Relaxed structures: Cmcm CaSO4(100) on P3121 BiPO4(0001)

2 cells of CaSO4(100) on 2 of BiPO4(0001), with [001] along [1-210]; the film is strained by −0.3% and −2.6% in the plane and +0.9% along its normal. The learned potential PET-MAD placed the film on the substrate, for up to three pairs of terminations. DFT then relaxed up to 6 Å on each side of the interface, with the rest of the substrate held and the rest of the film rigid, and the same atoms of each slab alone.

The interface (18 Bi, 24 Ca, 168 O, 18 P and 24 S atoms), relaxed in r2SCAN+rVV10:
252
Lattice="3.4763 6.0212 0 -10.429 6.0212 0 0 0 53.76" pbc="T T F"
O -0.487 3.239 6.735
O -3.018 3.397 6.722
Bi 1.585 2.76 6.913
O -6.991 9.986 6.921
O -4.482 10.322 6.966
P -1.828 3.402 7.581
P -5.702 9.85 7.772
O -5.623 8.475 8.442
O -1.625 4.7 8.466
O -1.831 2.278 8.692
Bi -7.048 5.591 8.651
O 1.297 3.933 8.791
Bi -0.023 6.124 8.766
O -8.635 7.624 8.787
O -5.782 3.879 8.875
O -1.61 7.516 8.91
O -5.649 10.855 9.002
P 1.505 2.762 9.805
P -1.978 8.721 9.779
O 0.306 2.481 10.689
O -3.161 8.364 10.694
O -4.311 3.035 10.769
Bi -1.863 3.18 10.774
O -0.395 5.379 10.814
O -7.774 9.045 10.758
Bi -5.293 9.07 10.814
O -7.43 5.238 10.896
O -5.662 6.908 11.013
O 1.341 7.026 11.095
P -6.531 6.011 11.895
P 0.468 6.074 11.918
O -5.664 5.075 12.747
O 1.289 5.074 12.747
O -7.398 6.772 12.933
O -0.445 6.772 12.933
Bi 1.666 2.886 12.979
O -0.865 3.001 13.025
Bi -1.81 8.907 12.979
O -4.341 9.022 13.025
O -3.203 3.653 13.211
O -6.679 9.675 13.211
P -1.949 3.376 14.053
P -5.425 9.397 14.053
O -1.563 4.6 14.895
O -5.039 10.621 14.895
O -2.166 2.25 15.081
Bi -6.809 6.021 15.127
Bi 0.144 6.021 15.127
O -5.643 8.271 15.081
O -5.643 3.772 15.174
O 1.31 3.772 15.174
O -8.515 7.442 15.359
O -1.563 7.442 15.359
P 1.527 2.646 16.201
P -1.949 8.667 16.201
O 0.274 2.368 17.043
O -3.203 8.389 17.043
O -4.341 3.02 17.229
O -7.818 9.041 17.229
Bi -1.81 3.135 17.275
O -7.398 5.27 17.321
O -0.445 5.27 17.321
Bi -5.287 9.157 17.275
O -5.664 6.968 17.507
O 1.289 6.968 17.507
P -6.531 6.021 18.349
P 0.421 6.021 18.349
O -5.664 5.075 19.191
O 1.289 5.074 19.191
Bi 1.666 2.886 19.423
O -7.398 6.772 19.376
O -0.445 6.772 19.376
Bi -1.81 8.907 19.423
O -0.865 3.001 19.469
O -4.341 9.022 19.469
O -3.203 3.653 19.655
O -6.679 9.675 19.655
P -1.957 3.342 20.491
P -5.41 9.454 20.501
O -5.039 10.712 21.307
O -1.592 4.493 21.45
O -2.155 2.166 21.498
Bi -6.783 6.02 21.53
O -5.696 3.755 21.552
O 1.3 3.84 21.609
O -1.876 7.352 21.565
O -5.599 8.378 21.631
Bi 0.004 6.002 21.667
O -8.452 7.524 21.717
P -2.064 8.565 22.488
P -8.816 8.726 22.619
O -4.271 2.675 23.364
O 0.372 2.402 23.462
O -3.234 8.467 23.479
Bi -1.711 2.835 23.591
O -7.672 9.109 23.556
O -7.137 5.657 23.692
Bi -5.527 9.188 23.741
O 1.649 6.715 23.822
O -0.652 5.846 23.894
O -4.851 4.941 24.564
P -6.091 5.848 24.826
P 0.492 6.322 24.837
O -5.588 7.33 24.796
Bi -1.657 8.943 25.439
O 0.225 7.734 25.526
O 0.847 5.306 25.857
O -6.705 5.398 26.125
O -7.369 9.765 27.018
O -9.161 6.753 27.085
O -3.869 3.797 27.215
O -2.293 6.902 27.182
O 0.268 2.692 28.145
Ca 1.198 4.826 28.059
O -1.309 4.891 28.15
O -0.9 0.659 28.204
S 0.481 1.217 28.203
O -6.426 7.859 28.22
S -6.618 9.334 28.187
O -5.223 9.868 28.164
O -6.02 3.598 28.302
Ca -7.376 5.754 28.257
S -1.479 6.349 28.293
O -0.131 6.94 28.316
Ca -2.089 2.68 28.433
S -4.692 4.228 28.401
O -4.868 5.676 28.396
Ca -4.067 7.828 28.519
O -7.32 9.783 29.416
O -9.259 6.872 29.472
O -3.961 3.775 29.592
O -2.2 6.672 29.551
O -1.373 2.284 30.638
O -6.575 5.253 30.627
O 0.366 5.262 30.618
O -4.828 8.286 30.65
Ca 0.502 1.187 31.785
O -3.475 2.117 31.846
S -2.121 2.706 31.843
O 1.313 3.367 31.809
S 1.123 4.835 31.808
O -8.684 5.125 31.824
O 2.482 5.422 31.808
S -7.324 5.703 31.817
Ca -1.462 6.332 31.835
O -3.903 6.374 31.826
O -7.495 7.17 31.805
S -4.074 7.839 31.844
O -2.717 8.421 31.835
Ca -6.71 9.367 31.773
Ca -4.722 4.201 31.883
O -2.301 4.17 31.852
O -1.353 2.267 33.019
O -6.567 5.278 33.019
O 0.377 5.262 33.02
O -4.838 8.273 33.02
O -3.958 3.769 34.147
O -9.173 6.78 34.147
O -2.226 6.772 34.147
O -7.44 9.782 34.147
O -0.87 0.622 35.333
S 0.495 1.189 35.334
Ca -2.104 2.693 35.335
O 0.312 2.654 35.334
O -6.085 3.633 35.333
S -4.72 4.2 35.334
Ca 1.132 4.834 35.335
O -1.284 4.871 35.338
Ca -7.319 5.704 35.335
O -4.903 5.665 35.334
S -1.471 6.336 35.337
O -0.106 6.904 35.335
Ca -4.083 7.845 35.335
O -6.498 7.882 35.338
S -6.685 9.347 35.337
O -5.321 9.915 35.335
O -3.96 3.772 36.524
O -9.175 6.783 36.524
O -2.23 6.767 36.525
O -7.445 9.778 36.525
O -1.351 2.264 37.652
O -6.566 5.274 37.652
O 0.382 5.267 37.651
O -4.833 8.277 37.651
Ca 0.503 1.188 38.84
O -3.477 2.127 38.838
S -2.113 2.694 38.839
O 1.323 3.366 38.843
Ca -4.712 4.198 38.84
O -2.296 4.16 38.839
S 1.136 4.831 38.841
O -8.692 5.138 38.838
O 2.501 5.399 38.84
S -7.327 5.705 38.839
Ca -1.476 6.34 38.84
O -3.891 6.377 38.843
O -7.51 7.17 38.839
S -4.078 7.842 38.841
O -2.714 8.41 38.84
Ca -6.69 9.35 38.84
O -1.353 2.267 40.029
O -6.567 5.278 40.029
O 0.377 5.262 40.03
O -4.838 8.273 40.03
O -3.958 3.769 41.156
O -9.173 6.78 41.156
O -2.226 6.772 41.156
O -7.44 9.782 41.156
O -0.858 0.608 42.345
S 0.497 1.192 42.343
O -6.073 3.618 42.345
S -4.718 4.203 42.343
S -1.468 6.34 42.344
O -0.113 6.924 42.345
S -6.682 9.35 42.344
O -5.327 9.935 42.345
Ca -2.102 2.693 42.365
O 0.325 2.658 42.351
Ca 1.131 4.84 42.366
O -1.296 4.874 42.356
Ca -7.317 5.704 42.365
O -4.89 5.668 42.351
O -6.51 7.885 42.356
Ca -4.083 7.85 42.366
O -3.97 3.769 43.542
O -9.184 6.78 43.542
O -2.216 6.777 43.541
O -7.431 9.787 43.541
O -1.46 2.323 44.656
O 0.494 5.208 44.658
O -6.674 5.334 44.656
O -4.72 8.219 44.658
Ca 0.455 1.217 45.758
Ca -4.759 4.228 45.758
Ca -1.426 6.316 45.753
Ca -6.641 9.327 45.753
S -2.116 2.699 45.943
S 1.146 4.832 45.948
S -7.331 5.71 45.943
S -4.068 7.843 45.948
O -3.494 2.142 45.99
O 1.352 3.36 46
O -2.322 4.172 45.994
O -8.709 5.152 45.99
O 2.524 5.39 45.998
O -3.863 6.37 46
O -7.536 7.183 45.994
O -2.69 8.4 45.998
O -1.279 2.212 47.029
O -6.494 5.223 47.029
O 0.304 5.318 47.03
O -4.91 8.328 47.03

The strained slab of Cmcm CaSO4(100) alone (24 Ca, 96 O and 24 S atoms), relaxed in r2SCAN+rVV10:
144
Lattice="3.4763 6.0212 0 -10.429 6.0212 0 0 0 33.6" pbc="T T F"
O -3.894 3.731 6.86
O -9.108 6.741 6.861
O -2.3 6.825 6.861
O -7.515 9.836 6.861
O -0.896 0.646 7.897
S 0.483 1.204 7.947
O 0.278 2.676 7.898
O -6.11 3.657 7.897
S -4.732 4.214 7.947
O -1.257 4.869 7.898
O -4.937 5.687 7.898
S -1.461 6.342 7.946
O -0.083 6.9 7.896
O -6.471 7.88 7.898
S -6.676 9.352 7.946
O -5.298 9.91 7.896
Ca -2.158 2.729 8.123
Ca 1.179 4.816 8.124
Ca -7.372 5.74 8.123
Ca -4.036 7.827 8.124
O -4.076 3.835 9.234
O -2.116 6.722 9.234
O -9.29 6.846 9.234
O -7.331 9.732 9.234
O -1.371 2.272 10.344
O -6.586 5.283 10.344
O 0.392 5.273 10.345
O -4.822 8.284 10.345
Ca 0.496 1.196 11.521
O -3.474 2.123 11.546
S -2.118 2.708 11.546
O 1.315 3.372 11.537
Ca -4.719 4.207 11.521
O -2.293 4.173 11.537
S 1.139 4.837 11.546
O -8.688 5.133 11.546
O 2.494 5.422 11.548
S -7.333 5.718 11.545
Ca -1.474 6.348 11.521
O -3.9 6.382 11.537
O -7.508 7.184 11.537
S -4.075 7.848 11.546
O -2.72 8.433 11.548
Ca -6.689 9.359 11.522
O -1.355 2.274 12.731
O -6.569 5.285 12.731
O 0.375 5.269 12.732
O -4.84 8.28 12.732
O -3.96 3.776 13.859
O -9.175 6.787 13.859
O -2.228 6.779 13.859
O -7.442 9.789 13.859
O -0.872 0.629 15.045
S 0.493 1.196 15.046
Ca -2.106 2.7 15.047
O 0.31 2.661 15.046
O -6.087 3.64 15.045
S -4.722 4.207 15.046
Ca 1.13 4.841 15.047
Ca -7.321 5.71 15.047
O -4.905 5.672 15.046
S -1.473 6.343 15.049
O -0.108 6.911 15.047
Ca -4.085 7.852 15.047
S -6.687 9.354 15.049
O -5.323 9.922 15.047
O -1.286 4.878 15.05
O -6.5 7.889 15.05
O -3.962 3.779 16.236
O -9.177 6.79 16.236
O -2.232 6.774 16.237
O -7.447 9.785 16.237
O -1.353 2.271 17.363
O -6.568 5.281 17.363
O 0.38 5.274 17.363
O -4.835 8.284 17.363
O -3.479 2.135 18.549
O -8.694 5.145 18.549
Ca 0.501 1.195 18.552
S -2.115 2.701 18.551
O 1.322 3.373 18.555
Ca -4.713 4.205 18.552
O -2.297 4.167 18.551
S 1.134 4.838 18.553
O 2.499 5.406 18.552
S -7.329 5.712 18.551
Ca -1.478 6.346 18.552
O -3.893 6.384 18.555
O -7.512 7.177 18.551
S -4.08 7.849 18.553
O -2.716 8.417 18.552
Ca -6.692 9.357 18.552
O -1.355 2.274 19.741
O -6.569 5.285 19.741
O 0.375 5.269 19.742
O -4.84 8.28 19.742
O -3.96 3.776 20.868
O -9.175 6.787 20.868
O -2.228 6.779 20.868
O -7.442 9.789 20.868
O -0.86 0.615 22.057
S 0.495 1.199 22.055
Ca -2.104 2.7 22.077
O 0.323 2.665 22.063
O -6.075 3.625 22.057
S -4.72 4.21 22.055
Ca 1.129 4.847 22.078
O -1.298 4.881 22.068
Ca -7.319 5.711 22.077
O -4.892 5.675 22.063
S -1.47 6.347 22.056
O -0.115 6.931 22.057
O -6.512 7.892 22.068
Ca -4.085 7.857 22.078
S -6.684 9.357 22.056
O -5.329 9.942 22.057
O -3.972 3.776 23.254
O -9.186 6.787 23.254
O -2.218 6.784 23.253
O -7.433 9.794 23.253
O -1.461 2.33 24.368
O 0.492 5.215 24.37
O -6.676 5.341 24.368
O -4.722 8.226 24.37
Ca 0.453 1.224 25.47
Ca -4.761 4.235 25.47
Ca -1.428 6.323 25.465
Ca -6.643 9.334 25.465
O -3.496 2.149 25.702
S -2.118 2.706 25.655
O 1.35 3.367 25.712
O -2.324 4.179 25.706
S 1.144 4.839 25.66
O -8.711 5.159 25.702
O 2.522 5.397 25.71
S -7.333 5.717 25.655
O -3.865 6.377 25.712
O -7.538 7.19 25.706
S -4.07 7.85 25.66
O -2.692 8.407 25.71
O -1.281 2.219 26.741
O -6.496 5.23 26.741
O 0.302 5.325 26.742
O -4.912 8.335 26.742
